Relaxed structures: amorphous Pb36Al34Hf30 oxide

A learned potential made each cell by melting and quenching, and DFT then relaxed it at 0 K.

A cell of the glass, with its volume free (Al14Hf12O60Pb15), relaxed in r2SCAN+rVV10:
101
Lattice="11.4443 0 0 0 11.4443 0 0 0 11.4443" pbc="T T T"
Hf 4.412 5.165 0.024
O 7.63 9.938 0.055
Hf 9.372 10.947 0.194
O 3.302 3.447 0.269
O 5.956 3.565 0.337
Hf 7.903 2.535 0.581
O 3.098 6.545 0.613
Pb 0.611 3.554 0.702
Pb 9.652 7.578 0.871
Al 3.331 8.249 0.943
O 5.081 8.654 0.885
O 9.478 1.325 0.953
Hf 6.001 10.662 1.048
O 4.329 0.548 1.181
Al 7.382 5.516 1.203
O 5.709 6.054 1.279
O 8.164 4.09 1.84
O 9.476 9.94 2.017
O 7.706 7.046 2.166
Al 5.962 7.729 2.204
O 7.115 0.482 2.395
Pb 0.593 9.178 2.537
O 0.544 4.424 2.634
O 2.802 8.745 2.552
Pb 2.835 1.623 2.735
O 6.591 9.403 2.682
O 1.152 11.443 2.732
O 10.316 6.989 2.949
Pb 3.426 5.143 3.268
Pb 9.974 3.018 3.422
Al 0.032 5.817 3.529
O 4.777 7.259 3.504
Hf 8.215 10.271 3.59
Al 6.591 1.237 3.905
O 4.895 1.518 4.142
O 1.429 6.633 4.189
O 9.875 0.012 4.331
Pb 8.525 6.691 4.333
O 7.556 2.619 4.398
O 5.474 4.921 4.371
Hf 3.321 8.529 4.523
Hf 0.421 0.165 4.627
O 0.193 2.138 4.744
O 4.183 10.295 4.738
O 10.476 5.053 4.796
O 1.134 9.53 4.799
O 7.213 11.437 5.017
O 2.419 1.14 5.074
O 8.466 8.88 5.052
Al 4.053 0.496 5.286
Al 5.189 6.495 5.266
O 2.162 4.166 5.433
O 3.444 6.54 5.622
Hf 6.666 3.927 5.668
O 5.362 8.202 5.673
Al 1.838 5.859 5.755
Al 1.502 2.599 5.925
Pb 8.893 1.02 6.148
O 8.423 4.454 6.566
O 2.86 9.038 6.585
Al 1.244 9.674 6.621
O 5.996 5.733 6.667
O 0.505 11.309 6.691
Hf 10.41 4.787 6.824
Al 8.406 9.051 6.865
O 4.446 0.176 7
O 5.68 2.934 6.964
O 0.011 3.158 7.025
O 0.585 6.108 6.993
Hf 4.87 9.528 6.972
O 9.352 10.491 7.211
O 2.409 2.192 7.477
O 9.071 7.546 7.559
O 6.842 9.486 7.694
Pb 4.195 4.422 7.805
O 0.344 9.206 8.051
Al 3.475 1.023 8.226
Pb 7.557 5.882 8.331
Hf 10.778 10.931 8.629
O 9.971 5.101 8.788
O 4.378 8.728 8.75
Pb 11.251 7.255 8.922
Pb 6.924 0.434 8.99
Pb 1 3.086 8.998
O 2.759 11.167 9.181
O 0.253 1.096 9.353
O 4.402 1.946 9.389
O 9.042 0.01 9.662
O 4.975 5.487 9.672
Al 3.693 9.867 9.884
Pb 6.383 8.436 9.97
O 5.281 10.492 10.423
O 8.719 3.263 10.455
Al 9.485 4.821 10.475
O 11.036 10.199 10.691
Pb 1.448 0.01 11.179
O 8.258 5.937 11.155
O 2.646 9.331 11.179
O 6.636 1.075 11.279
Hf 4.747 2.035 11.301
O 10.895 5.202 11.427

A cell of the glass, with its volume free (Al14Hf12O59Pb14), relaxed in r2SCAN+rVV10:
99
Lattice="11.3397 0 0 0 11.3397 0 0 0 11.3397" pbc="T T T"
Pb 1.445 3.982 0.125
O 4.6 8.79 0.08
O 10.718 10.495 0.26
O 1.721 0.772 0.353
Hf 2.86 7.82 0.57
O 2.791 5.787 0.932
O 5.468 6.382 0.963
O 10.924 4.76 1.112
Pb 3.798 1.605 1.193
O 8.23 5.197 1.152
Al 7.218 6.678 1.188
Al 0.826 10.848 1.19
O 1.82 9.374 1.301
Al 4.281 5.329 1.746
O 5.087 3.774 1.851
O 2.347 3.25 2.036
Pb 5.797 9.653 2.156
O 7.48 7.6 2.611
O 3.486 7.927 2.572
O 3.836 11.123 2.584
O 7.862 11.06 2.568
Al 8.642 4.492 2.783
Pb 0.299 6.257 2.77
O 9.04 2.81 3
O 0.782 10.824 2.987
Pb 9.475 9.609 3.085
Hf 2.62 9.712 3.28
O 4.365 5.534 3.493
O 9.572 5.825 3.52
O 6.212 1.924 3.561
Al 2.1 3.363 3.774
Hf 8.075 1.249 3.932
Hf 5.378 3.702 3.883
O 7.258 4.737 3.951
O 0.919 2.132 4.158
O 1.376 4.905 4.4
O 4.706 9.299 4.381
O 9.815 0.104 4.475
O 3.637 2.912 4.507
Hf 7.965 6.981 4.488
Hf 4.126 7.215 4.539
O 2.209 8.222 4.83
Hf 0.47 0.344 4.904
Pb 4.458 0.68 4.946
O 8.496 8.779 5.024
Pb 10.601 3.472 5.1
O 2.37 10.849 5.083
O 6.067 7.159 5.176
O 8.336 2.636 5.608
O 7.224 0.387 5.731
Al 7.627 4.239 5.771
O 5.981 3.603 6.016
O 8.428 5.745 6.057
O 3.463 6.168 6.115
Pb 6.223 9.465 6.184
O 11.011 1.477 6.442
O 0.321 10.179 6.446
Hf 2.068 9.236 6.539
Hf 1.588 5.549 6.561
O 11.042 6.056 6.749
O 1.562 3.47 6.848
Pb 9.422 10.842 6.926
Hf 6.907 1.948 7.107
O 5.075 1.022 7.273
O 3.897 9.486 7.362
Al 0.37 2.451 7.742
Pb 6.093 6.144 7.709
O 1.637 7.661 7.719
O 7.961 4.066 7.845
Pb 3.679 3.606 7.889
Hf 9.514 5.652 7.928
O 10.463 3.629 8.169
O 8.224 7.21 8.226
O 8.481 1.371 8.332
O 2.125 5.231 8.586
Al 8.995 2.961 8.859
Al 4.921 1.142 9.028
O 6.084 2.449 9.034
O 0.661 1.381 9.051
O 5.947 8.269 9.076
Al 2.114 6.845 9.202
Hf 4.216 9.481 9.375
O 3.362 1.755 9.547
Al 7.716 8.289 9.502
O 8.69 9.711 9.626
O 2.33 10.309 9.597
Pb 11.302 9.194 9.712
O 5.791 5.526 9.845
O 5.303 11.021 9.838
Al 1.966 0.7 9.927
O 9.864 5.839 9.895
O 3.672 7.326 9.86
O 8.918 3.329 10.566
Al 5.464 7.158 10.583
O 1.239 7.479 10.614
Pb 6.465 3.663 10.933
Pb 8.71 0.094 10.967
O 7.296 7.594 11.066
Al 9.59 4.827 11.27

A cell of the glass, with its volume free (Al14Hf12O60Pb15), relaxed in r2SCAN+rVV10:
101
Lattice="11.4338 0 0 0 11.4338 0 0 0 11.4338" pbc="T T T"
O 1.826 10.085 0.498
O 1.083 4.048 0.72
Pb 8.69 5.283 0.78
O 0.897 1.393 0.894
O 9.775 3.125 0.881
O 10.781 6.188 0.944
O 10.613 9.057 0.911
Hf 0.002 10.957 0.885
Pb 8.384 9.487 1.002
Pb 5.718 0.995 1.106
O 7.024 2.817 1.071
Al 11.414 2.782 1.322
Pb 5.348 4.72 1.55
O 5.39 9.67 1.631
O 3.799 3.137 1.885
Al 10.685 7.626 1.949
O 9.635 0.284 2.041
Pb 2.616 7.985 2.023
Hf 8.521 2.119 2.165
Pb 3.026 0.02 2.634
O 9.037 7.41 2.578
O 7.256 0.603 2.755
O 3.588 5.961 2.828
O 0.714 11.047 2.896
O 0.528 7.914 3.101
O 11.142 2.513 3.155
Pb 2.151 4.18 3.182
Al 5.736 9.541 3.351
Al 8.675 11.02 3.548
O 8.649 3.3 3.735
O 7.464 9.569 3.683
Al 0.535 1.077 3.919
O 5.887 4.762 3.945
O 2.589 9.488 3.882
O 9.895 9.679 3.889
Al 8.729 8.354 4.012
O 2.163 1.668 4.057
O 5.136 8.061 4.073
O 4.862 10.712 4.318
Al 10.261 3.47 4.434
Hf 4.635 6.163 4.548
Hf 0.541 9.519 4.483
O 10.638 5.148 4.663
O 8.748 0.484 5.064
O 0.089 0.034 5.259
O 3.2 4.727 5.364
Pb 3.962 2.308 5.529
Pb 7.396 4.289 5.542
O 8.359 7.431 5.468
Hf 3.8 9.498 5.622
O 11.035 8.268 5.814
O 10.572 2.538 5.885
O 3.402 7.271 5.982
Hf 10.316 6.408 6.122
Pb 6.721 0.308 6.218
O 1.811 9.494 6.242
O 5.823 6.272 6.404
O 6.249 2.587 6.458
Al 6.911 7.696 6.524
Hf 10.126 0.614 6.607
Al 2.502 5.812 6.56
O 5.414 8.725 6.779
O 3.985 11.186 6.827
O 0.881 6.303 6.85
O 9.733 4.977 7.428
Al 4.517 7.23 7.502
Hf 0.797 8.4 7.594
O 10.867 10.331 7.629
O 8.432 0.208 7.821
O 3.411 2.466 7.8
Pb 0.307 3.461 7.775
O 3.444 5.648 8.032
O 7.696 7.894 8.06
O 11.145 1.384 8.252
O 10.425 7.375 8.276
Pb 5.315 3.638 8.442
O 2.848 8.113 8.502
Hf 3.838 0.619 8.552
Al 9.831 5.821 8.968
O 5.369 6.926 9.092
Pb 9.344 9.35 9.069
Al 0.232 11.269 9.053
O 2.018 0.001 9.243
O 5.567 1.478 9.238
O 0.654 9.302 9.414
Al 7.073 7.082 9.473
Pb 7.86 1.266 9.731
O 10.988 4.894 9.875
O 8.318 5.896 9.882
O 4.32 10.498 9.912
Hf 3.471 6.399 9.974
Hf 2.502 9.509 10.143
O 10.648 11.305 10.511
O 4.029 4.706 10.797
O 1.705 6.577 10.817
O 7.009 8.106 10.898
O 3.905 8.163 11.045
O 6.943 10.988 10.992
Hf 5.543 9.424 11.119
Al 0.463 5.46 11.245
Pb 2.839 2.748 11.318

A cell of the glass, with its volume free (Al14Hf13O62Pb15), relaxed in r2SCAN+rVV10:
104
Lattice="11.6082 0 0 0 11.6082 0 0 0 11.6082" pbc="T T T"
O 0.934 11.105 0.258
Pb 10.907 0.821 0.378
O 7.866 2.379 0.373
O 3.922 11.177 0.364
Al 8.712 5.379 0.585
O 5.551 3.989 0.803
Pb 5.085 8.621 0.761
O 9.436 6.937 0.906
Al 2.323 10.686 1.134
O 0.083 3.062 1.237
Pb 3.468 3.208 1.276
Pb 0.199 7.397 1.288
O 2.677 9.007 1.591
O 6.68 7.022 1.747
Al 4.559 0.112 1.989
Hf 6.931 2.962 2.037
O 8.298 4.612 2.11
O 5.365 1.63 2.237
O 5.54 10.32 2.29
O 3.737 5.348 2.447
O 2.865 0.08 2.576
Hf 8.505 7.524 2.69
Al 0.217 3.865 2.778
O 0.587 5.613 2.752
Pb 8.107 11.408 2.765
O 10.302 8.561 2.978
Hf 5.448 6.233 3.17
O 1.847 3.407 3.327
Al 2.535 8.903 3.328
O 1.078 10.029 3.439
O 8.217 2.155 3.52
O 4.764 8.177 3.51
O 6.293 4.327 3.569
O 7.641 9.108 3.58
O 9.442 6.11 3.783
Al 5.936 9.674 3.929
Al 11.026 9.828 3.93
Al 7.983 5.017 3.953
O 11.017 3.041 4.114
Hf 2.546 5.341 4.075
O 9.902 11.175 4.124
O 2.23 7.425 4.237
O 7.144 6.595 4.316
Al 2.168 11.349 4.283
O 6.557 11.342 4.435
O 3.28 9.923 4.636
Al 9.409 2.668 4.725
Pb 11.215 6.854 4.844
O 2.962 1.174 5.045
Pb 4.862 2.235 4.994
O 0.66 0.552 5.079
Hf 1.399 2.51 5.137
O 4.28 6.159 5.051
O 3.191 3.793 5.424
O 8.564 4.123 5.4
O 0.97 4.997 5.378
Hf 3.989 8.149 5.613
O 5.795 9.067 5.657
O 11.176 9.527 5.744
Pb 7.829 8.191 5.939
Hf 10.502 11.455 6.14
O 9.618 1.706 6.196
Pb 7.241 0.619 6.361
O 0.583 2.88 6.992
Pb 4.697 4.823 7.034
Al 8.771 4.87 7.029
O 10.352 5.705 7.022
O 2.536 8.705 7.044
O 8.725 10.717 7.04
Hf 0.687 4.955 7.333
O 4.699 2.406 7.49
O 7.518 6.031 7.454
O 4.722 7.572 7.598
Pb 0.551 9.048 7.825
O 11.261 0.318 7.918
O 2.619 4.827 8.11
O 9.014 3.618 8.26
Hf 10.676 2.189 8.351
O 0.896 6.698 8.434
Al 3.587 8.623 8.484
Al 5.6 2.024 8.914
Pb 2.593 2.214 8.899
O 4.004 10.244 8.894
O 6.486 0.493 8.975
O 11.425 4.22 9.044
Pb 6.431 7.117 9.094
Pb 10.432 6.353 9.474
Pb 8.396 10.9 9.452
O 9.18 1.46 9.61
O 6.411 3.385 9.623
Hf 2.511 5.933 9.827
O 2.99 7.831 9.901
O 4.67 5.625 10.022
O 4.402 1.578 10.13
O 0.123 2.03 10.182
Hf 8.349 3.208 10.246
Hf 4.998 11.187 10.217
O 2.366 3.947 10.734
Al 5.83 4.606 10.828
O 6.444 10.016 10.835
O 7.491 5.242 10.902
Hf 0.336 3.874 11.05
O 0.725 5.934 11.002
O 9.839 4.389 11.171

A cell of the glass, with its volume free (Al14Hf12O60Pb15), relaxed in r2SCAN+rVV10:
101
Lattice="11.325 0 0 0 11.325 0 0 0 11.325" pbc="T T T"
O 0.163 2.668 0.057
Pb 5.101 2.362 0.261
O 1.941 9.069 0.456
Al 4.433 5.495 0.566
O 8.594 7.326 0.605
O 6.595 0.161 0.734
Pb 9.612 5.264 0.703
O 0.079 0.002 0.913
O 3.168 6.597 0.978
O 3.594 0.723 1.148
Pb 10.88 9.019 1.083
Hf 6.71 7.748 1.158
O 4.773 9.053 1.229
Pb 8.381 1.961 1.849
Pb 1.928 3.42 1.784
O 5.01 4.334 1.784
Al 5.802 10.37 1.836
O 8.072 4.229 1.931
Hf 2.917 8.219 2.119
O 7.097 9.335 2.481
O 11.176 4.622 2.63
O 0.962 7.6 2.576
O 9.832 10.267 2.743
O 6.642 6.53 2.792
Hf 0.056 0.345 2.919
Al 3.357 0.446 2.919
O 2.335 10.166 3.142
O 1.792 1.447 3.165
O 10.308 1.979 3.184
Hf 6.452 4.507 3.171
O 5.026 11.028 3.226
Al 0.725 6.042 3.328
O 6.758 2.458 3.417
O 2.264 5.206 3.413
Al 8.387 9.81 3.604
O 3.936 7.502 3.724
Al 10.744 3.519 3.937
O 4.063 1.771 4.075
Al 3.475 5.937 4.407
Hf 5.968 0.983 4.541
O 7.699 11.165 4.518
O 4.903 4.93 4.633
O 8.538 8.37 4.605
O 11.171 6.129 4.844
Pb 6.331 7.467 4.784
O 0.233 10.96 4.764
O 0.907 3.222 4.87
Al 1.754 10.11 4.864
O 7.243 5.077 5.186
O 9.651 3.589 5.28
Hf 2.516 2.098 5.369
O 2.97 11.184 5.563
O 2.664 6.25 5.934
Pb 10.271 7.819 5.924
O 1.458 8.753 5.902
O 5.86 2.222 6.131
Al 8.605 4.601 6.193
Pb 10.346 1.436 6.282
O 5.639 11.091 6.339
O 3.364 3.525 6.511
Hf 5.661 4.203 6.479
Pb 0.877 4.864 6.473
O 1.338 1.401 6.891
Pb 7.699 10.253 6.883
Al 4.013 10.637 6.853
O 9.446 5.84 7.106
Hf 2.517 7.758 7.257
O 4.042 8.957 7.261
O 7.611 3.833 7.436
O 7.989 1.116 7.561
O 5.061 5.63 7.745
Hf 5.858 1.281 8
O 3.73 0.554 8.141
O 10.398 2.65 8.269
O 5.146 3.105 8.419
Pb 11.101 10.064 8.397
Al 2.073 1.292 8.458
Hf 3.6 4.373 8.676
O 2.493 6.143 8.654
Al 9 6.01 8.8
O 1.367 8.596 8.77
Hf 8.519 2.652 8.95
O 6.386 10.708 8.851
O 7.715 7.226 8.967
O 2.226 2.911 9.074
Pb 5.552 7.548 9.2
O 0.955 0.423 9.586
Pb 0.282 3.978 9.639
O 10.099 7.09 9.689
O 6.868 1.721 9.835
O 8.845 4.505 9.771
O 9.342 9.776 9.927
Al 8.67 8.131 10.251
O 9.343 1.113 10.365
Hf 7.641 11.051 10.366
Pb 1.286 7.048 10.459
O 3.886 4.409 10.641
Pb 3.334 10.448 10.846
Al 11.097 1.036 10.853
O 7.132 9.054 10.885
O 5.768 6.458 11.285

A cell of the glass, with its volume free (Al14Hf13O62Pb15), relaxed in r2SCAN+rVV10:
104
Lattice="11.4975 0 0 0 11.4975 0 0 0 11.4975" pbc="T T T"
O 2.015 2.375 0.05
O 9.699 0.172 0.412
O 4.487 1.214 0.517
O 3.316 4.87 0.473
O 2.702 7.447 0.542
O 7.19 2.031 0.682
Al 0.348 2.834 0.767
Pb 8.644 9.636 0.977
Al 0.058 11.256 0.983
O 0.751 4.486 1.303
O 9.855 3.147 1.413
Al 1.935 5.946 1.385
O 1.914 10.825 1.366
Pb 10.21 5.539 1.49
Hf 3.417 9.203 1.481
Pb 6.264 5.804 1.575
O 0.478 7.055 1.72
O 0.233 1.351 1.819
O 10.955 9.774 1.786
O 5.193 8.055 1.858
O 7.242 10.778 2.307
Pb 5.851 1.065 2.449
O 4.511 10.521 2.578
Pb 3.258 3.617 2.733
Al 0.377 8.526 2.679
Pb 9.613 1.53 2.978
O 2.672 5.657 2.96
O 5.291 4.312 3.142
O 2.096 8.905 3.052
O 7.816 5.453 3.194
Hf 5.998 9.274 3.273
O 7.982 8.575 3.527
Pb 2.129 11.4 3.983
O 11.195 8.27 4.241
O 7.506 2.601 4.266
Hf 6.662 4.565 4.603
O 4.652 8.627 4.63
Pb 2.756 7.207 4.672
Pb 8.688 10.383 4.726
Pb 8.837 6.901 4.814
O 6.379 10.525 5.027
O 10.143 2.086 5.207
O 6.646 6.526 5.234
O 0.123 10.931 5.309
Pb 5.709 1.23 5.736
Al 8.537 2.595 5.709
Al 0.01 9.187 5.691
O 3.712 11.219 5.813
O 1.621 1.645 6.022
Pb 0.178 4.517 5.968
O 8.101 4.21 6.196
O 5.163 4.835 6.227
Hf 5.051 9.567 6.374
O 1.435 8.613 6.514
O 9.903 9.113 6.451
Hf 11.298 1.062 6.601
O 7.864 1.322 6.746
O 2.295 4.846 6.702
Al 5.686 6.648 6.717
O 4.104 7.559 6.926
Al 3.853 4.133 7.144
O 6.523 8.39 7.062
O 3.979 2.399 7.282
Hf 2.877 0.726 7.354
O 11.065 2.917 7.581
Al 2.674 8.323 7.678
O 5.869 11.146 7.683
O 0.122 5.594 7.937
O 1.067 0.191 8.05
O 3.553 9.848 8.019
O 10.022 0.231 8.184
Al 9.711 9.002 8.167
O 6.338 6.21 8.337
Pb 7.004 3.979 8.377
Al 1.898 5.485 8.38
Hf 7.85 0.296 8.486
O 9.165 7.383 8.557
O 3.672 4.843 8.794
O 8.237 9.805 8.821
O 2.247 7.187 8.974
Hf 7.157 7.958 8.995
O 11.093 9.413 9.121
Hf 10.959 4.07 9.202
Al 11.392 11.125 9.207
O 3.408 0.699 9.441
O 8.978 4.599 9.364
Hf 4.832 10.599 9.509
O 8.317 1.901 9.562
O 1.459 4.306 9.686
Al 9.156 6.256 9.91
O 5.615 8.818 9.886
O 6.358 0.311 10.094
O 5.229 3.188 10.302
Pb 4.303 6.789 10.402
Hf 3.267 3.61 10.48
O 10.916 2.688 10.7
O 10.711 5.99 10.684
O 7.778 6.959 10.721
Pb 0.597 7.935 10.689
O 0.641 11.416 10.77
Al 5.874 1.755 11.026
O 3.681 10.109 11.144
Hf 2.665 0.447 11.353
Hf 9.062 1.967 11.377
